Relaxed point defects in W8S16Sn2Se13 (P-1)

Each is one defect in a periodic cell, named by the atoms that it adds and removes. Nearby atoms may have rearranged, and its site needn't be the most stable one. Unless it was free, the lattice is the bulk crystal's, which may come from another functional.

One W vacancy (S48Se39Sn6W23), relaxed in r2SCAN+rVV10:
116
Lattice="9.5219 5.4994 -0.8148 -0.0627 11.036 -0.4107 7.1895 0.8217 24.2987" pbc="T T T"
Sn 9.419 12.858 -1.071
Sn 9.442 9.18 -0.923
Se 9.462 5.505 -0.785
Se 6.246 11.022 -0.788
Sn 6.268 7.348 -0.641
Sn 6.289 3.667 -0.52
Sn 3.077 9.193 -0.519
Se 3.094 5.514 -0.39
Sn 3.116 1.835 -0.246
Se 8.479 14.801 0.542
Se 8.422 11.081 0.683
Se 8.523 7.356 0.831
Se 5.302 12.88 0.819
Se 5.323 9.294 0.96
Se 5.269 5.562 1.098
Se 2.055 11.093 1.096
Se 2.149 7.365 1.221
Se 2.172 3.781 1.36
S 8.187 13.982 3.926
S 9.767 11.149 3.953
S 9.883 5.666 4.131
S 6.593 11.317 4.072
S 8.296 8.451 4.183
S 6.676 5.761 4.392
S 5.026 8.376 4.405
S 3.513 11.143 4.355
S 5.086 3.001 4.544
S 1.844 8.409 4.548
S 3.439 5.654 4.562
S 1.958 2.874 4.756
W 9.889 14.917 5.336
W 9.956 9.322 5.534
W 8.27 12.208 5.56
W 5.196 12.224 5.7
W 8.436 6.665 5.804
W 6.779 3.942 5.968
W 5.093 6.662 5.997
W 3.542 9.329 5.995
W 3.587 3.892 6.188
W 1.937 6.628 6.171
W 2.065 1.102 6.374
S 11.528 14.018 6.84
S 9.954 11.248 7.021
S 8.404 14.102 7.039
S 11.648 8.489 7.061
S 10.111 5.741 7.246
S 6.856 11.33 7.175
S 8.504 8.463 7.264
S 3.729 11.272 7.417
S 6.868 5.843 7.455
S 5.124 8.496 7.53
S 5.306 3.056 7.653
S 3.617 5.772 7.675
Se 10.685 15.373 9.933
Se 7.344 9.789 10.349
Se 9.87 7.841 10.45
Se 11.793 6.435 10.49
Se 8.513 11.828 10.452
Se 6.667 13.318 10.457
Se 4.236 4.27 10.776
Se 5.426 6.292 10.815
Se 3.624 7.837 10.795
Se 9.958 14.987 12.135
Se 13.095 9.501 12.2
Se 11.289 11.04 12.179
Se 12.497 13.054 12.228
Se 8.117 5.371 12.528
Se 6.717 9.474 12.593
Se 4.864 10.961 12.612
Se 9.183 7.462 12.669
Se 6.065 1.979 13.103
S 13.015 11.57 15.418
S 11.405 14.328 15.416
S 13.034 6.055 15.617
S 11.436 8.819 15.611
S 9.817 11.578 15.615
S 9.859 6.057 15.825
S 8.252 8.818 15.826
S 6.645 11.582 15.826
S 8.283 3.306 16.021
S 6.666 6.067 16.021
S 5.068 8.833 16.019
S 5.099 3.305 16.235
W 14.671 16.23 16.692
W 14.704 10.705 16.902
W 13.104 13.468 16.898
W 13.127 7.95 17.104
W 11.518 10.718 17.099
W 9.912 13.474 17.101
W 11.55 5.192 17.31
W 9.95 7.955 17.306
W 8.335 10.717 17.31
W 8.365 5.206 17.508
W 6.759 7.963 17.51
W 6.797 2.443 17.717
S 14.789 14.451 18.312
S 14.821 8.919 18.519
S 13.208 11.687 18.523
S 11.606 14.442 18.516
S 13.232 6.17 18.723
S 11.635 8.94 18.72
S 10.018 11.694 18.721
S 10.054 6.175 18.931
S 8.453 8.93 18.926
S 6.838 11.7 18.932
S 8.483 3.428 19.129
S 6.864 6.182 19.129
Se 14.359 13.586 21.759
Se 14.38 9.988 21.902
Se 14.479 6.273 22.037
Se 11.262 11.793 22.029
Se 11.213 8.072 22.172
Se 11.227 4.478 22.302
Se 8.016 10.004 22.304
Se 8.112 6.278 22.434
Se 8.054 2.562 22.582
